Relaxed point defects in Na3Li3Sb2 (P-4m2)

Each is one defect in a periodic cell, named by the atoms that it adds and removes. Nearby atoms may have rearranged, and its site needn't be the most stable one. Unless it was free, the lattice is the bulk crystal's, which may come from another functional.

One interstitial H atom (HLi18Na18Sb12, charge +1), loosely relaxed in r2SCAN+rVV10:
49
Lattice="-4.8982 -4.8982 7.0437 4.8982 4.8982 7.0437 -4.8982 9.7965 0" pbc="T T T"
H -1.657 2.424 1.711
Na -2.479 4.884 1.84
Sb -4.889 7.344 1.845
Sb 0.149 2.444 1.916
Li -4.915 4.887 3.507
Li -7.32 7.328 3.505
Li -2.448 7.317 3.471
Li -2.555 2.426 3.625
Li 0.012 4.946 3.566
Li -4.885 9.741 3.56
Li -2.284 12.236 3.764
Na -4.836 7.317 5.135
Na -0.096 7.366 5.14
Sb -2.429 -0.013 5.154
Na -4.973 2.455 5.208
Sb -7.339 4.886 5.171
Sb -2.443 4.875 5.164
Sb 2.456 4.91 5.207
Sb -2.447 9.77 5.199
Na -0.004 2.445 5.251
Li -7.266 7.338 6.87
Li 2.271 7.334 6.887
Na -4.87 -0.007 7.006
Li -2.475 2.441 7.036
Na -4.893 4.888 7.041
Na -0.004 4.892 7.043
Li -2.474 7.338 7.039
Na -4.899 9.777 7.043
Na -0.011 9.785 7.044
Na 0.003 14.669 7.037
Li -7.334 2.444 7.106
Li -2.448 12.238 7.053
Na -2.4 0.045 8.922
Sb -4.89 2.419 8.894
Sb 0.004 2.434 8.891
Na 2.396 4.846 8.892
Na -7.317 4.875 8.923
Na -2.44 4.853 8.913
Sb -4.974 7.334 8.911
Sb -0.007 7.343 8.893
Na -2.471 9.809 8.899
Li -2.457 7.328 10.549
Li -2.464 2.441 10.575
Li -4.906 4.9 10.575
Li -0.013 4.901 10.562
Li -4.9 9.776 10.578
Na 0.002 2.444 12.141
Sb -2.45 4.871 12.251
Na -4.772 7.325 12.326

One interstitial H atom (HLi18Na18Sb12, charge -1), loosely relaxed in r2SCAN+rVV10:
49
Lattice="-4.8982 -4.8982 7.0437 4.8982 4.8982 7.0437 -4.8982 9.7965 0" pbc="T T T"
Sb -0.172 2.651 1.905
Na -2.457 5.039 1.876
Sb -4.957 7.328 1.898
Na -2.404 8.821 2.125
Li -0.065 0.049 3.517
Li -4.945 4.934 3.539
Li -2.439 2.549 3.587
Li -0.087 5.006 3.6
Li -2.562 7.155 4.018
Sb -7.369 4.927 5.033
Sb -2.468 0.053 5.139
Na 0.306 2.552 5.052
Na -4.882 2.544 5.202
Na 0.141 7.447 5.207
Sb -2.463 9.798 5.155
Sb 2.509 5.051 5.311
Na -5.122 7.395 5.308
Sb -2.533 4.876 5.355
Li -7.553 2.452 6.655
Na -4.865 0.089 7.037
Na -0.064 0.123 7.032
Na -0.003 9.874 7.003
Li -2.388 2.433 7.051
Na 0.007 4.983 7.053
Li -2.482 7.404 7.065
Li 2.471 7.469 7.094
Li 2.449 2.578 7.185
Na -5.232 4.977 7.238
Na -9.509 5.009 7.255
Li -7.399 7.043 7.253
H -7.407 5.629 8.332
Na -2.484 4.943 8.824
Sb 0.025 2.551 8.885
Na 2.46 5.08 8.87
Sb 0.01 7.432 8.898
Sb -4.772 7.53 8.874
Na -2.434 9.826 8.876
Sb -4.749 2.431 8.97
Na -2.495 -0.166 9.111
Li -7.377 6.618 9.804
Li 0.056 0.163 10.519
Li 2.401 2.511 10.513
Li -4.845 5.004 10.544
Li -0.004 4.991 10.537
Li -2.463 7.415 10.533
Li -2.345 2.487 10.557
Na -5.274 7.541 12.015
Sb -2.436 4.967 12.197
Na 0.036 2.503 12.293

One interstitial H atom (HLi18Na18Sb12, charge -3), relaxed in r2SCAN+rVV10:
49
Lattice="-4.8982 -4.8982 7.0437 4.8982 4.8982 7.0437 -4.8982 9.7965 0" pbc="T T T"
Na -4.807 9.797 0.146
Sb -0.197 2.698 1.816
Na -2.416 5.108 1.865
Sb -4.928 7.279 1.903
Li -4.545 9.818 3.18
Li -2.457 2.606 3.595
Li -0.016 4.996 3.608
Li -4.903 5.044 3.668
Li -2.968 7.255 4.068
Na 0.186 2.477 5.044
Sb -2.458 0.18 5.115
Na -0.003 7.423 5.126
Na -4.983 2.525 5.195
Sb -7.348 4.935 5.194
Sb -2.473 9.766 5.248
Sb -2.42 4.899 5.295
Sb 2.455 5.067 5.311
Na -5.396 7.571 5.448
Na -0.054 0.145 7.05
Li -2.341 2.486 6.979
Li -2.614 7.378 6.962
Li 2.477 7.496 6.994
Na 0.004 9.867 6.986
Na -4.837 0.195 7.051
Na -4.869 4.953 7.08
Na 0.028 4.96 7.074
Li 2.492 2.541 7.194
Li -7.467 6.689 7.567
Na -7.04 3.708 8.757
H -7.932 5.45 8.808
Sb 0.116 2.521 8.907
Na -2.369 4.915 8.923
Sb -4.908 7.45 8.877
Na -2.411 9.739 8.921
Sb -4.457 2.45 9.016
Na 2.453 5.127 8.964
Sb -0.059 7.424 8.962
Na -2.464 -0.155 9.068
Li -7.424 6.578 10.025
Li 2.474 2.498 10.49
Li 0.021 4.941 10.625
Li -4.805 5.033 10.63
Li 0.066 0.17 10.655
Li -2.199 2.467 10.696
Li -2.669 7.345 10.668
Na -5.52 7.539 11.953
Sb -2.38 4.887 12.245
Na 0.245 2.577 12.447
Li -3.084 7.287 13.472

One interstitial H atom (HLi18Na18Sb12, charge -2, atomic moments summing to 0.2 μB), loosely relaxed in r2SCAN+rVV10:
49
Lattice="-4.8982 -4.8982 7.0437 4.8982 4.8982 7.0437 -4.8982 9.7965 0" pbc="T T T"
Sb -0.164 2.651 1.902
Na -2.446 5.063 1.854
Sb -4.927 7.315 1.946
Na -2.328 8.711 2.045
Li -0.029 -0.006 3.522
Li -2.439 2.561 3.617
Li -4.92 4.964 3.575
Li -0.086 5.018 3.629
Li -2.696 7.154 4.055
Sb -7.342 4.966 5.034
Sb -2.457 0.081 5.134
Na 0.321 2.545 5.059
Sb -2.469 9.764 5.148
Na -4.952 2.547 5.237
Na 0.113 7.465 5.178
Sb 2.478 5.093 5.315
Sb -2.518 4.861 5.365
Na -5.168 7.417 5.36
Li -7.845 2.463 6.483
Na -0.049 0.137 7.017
Li -2.362 2.445 7.029
Li -2.514 7.397 7.033
Na 0.008 9.932 6.958
Na -4.851 0.118 7.063
Na 0.009 4.988 7.061
Li 2.483 7.487 7.061
Li 2.526 2.592 7.186
Na -5.208 4.945 7.236
Na -9.53 4.955 7.234
Li -7.392 7.007 7.282
H -7.432 5.6 8.305
Na -2.456 4.937 8.844
Sb 0.078 2.548 8.88
Na 2.467 5.095 8.869
Sb -0.003 7.444 8.912
Sb -4.798 7.531 8.851
Na -2.404 9.814 8.873
Sb -4.631 2.428 9.002
Na -2.489 -0.151 9.121
Li -7.416 6.538 9.791
Li 0.092 0.185 10.528
Li 2.445 2.508 10.514
Li -2.282 2.493 10.603
Li -4.803 5.043 10.591
Li 0.015 4.983 10.564
Li -2.539 7.405 10.576
Na -5.453 7.586 11.905
Sb -2.368 4.921 12.215
Na 0.094 2.517 12.334

One interstitial H atom (HLi18Na18Sb12, atomic moments summing to 0.4 μB), loosely relaxed in r2SCAN+rVV10:
49
Lattice="-4.8982 -4.8982 7.0437 4.8982 4.8982 7.0437 -4.8982 9.7965 0" pbc="T T T"
Na -2.413 4.94 1.842
Sb -0.007 2.477 1.889
Sb -4.891 7.38 1.866
Li -4.882 4.912 3.438
Li -2.461 2.474 3.514
Li -0.085 0.026 3.552
Li 2.451 2.503 3.601
Li -0.023 4.915 3.562
Li -2.459 7.291 3.605
Sb -7.356 4.931 4.886
Sb -2.486 0.013 5.15
Na -4.941 2.436 5.127
Na -0.036 2.436 5.213
Sb -2.499 4.893 5.22
Sb 2.479 4.922 5.209
Na -4.977 7.348 5.166
Na 0.018 7.38 5.208
Sb -2.459 9.801 5.278
Na -4.902 0.01 7.039
Na -0.085 -0.022 7.039
Li -2.506 2.438 7.018
Li 2.451 2.503 7.025
Na -0.01 4.916 7.028
Li -2.495 7.324 7.022
Li 2.477 7.386 7.016
Na 0.052 9.847 7.042
Na -9.679 4.932 7.064
Na -5.043 4.888 7.064
Li -7.352 2.715 7.205
H -7.355 4.874 7.233
Li -7.376 7.097 7.206
Na -2.472 9.807 8.709
Na -2.495 4.842 8.841
Na 2.463 4.978 8.843
Na -2.516 -0.023 8.903
Sb -4.901 2.447 8.94
Sb -0.023 2.466 8.852
Sb -4.914 7.341 8.913
Sb 0.013 7.37 8.854
Na -7.363 4.89 9.268
Li 2.438 2.513 10.437
Li -0.058 0.028 10.494
Li -0.022 4.92 10.503
Li -2.44 7.309 10.451
Li -2.435 2.448 10.566
Li -4.846 4.913 10.601
Na 0.044 2.495 12.171
Sb -2.434 4.924 12.212
Na -4.841 7.375 12.211
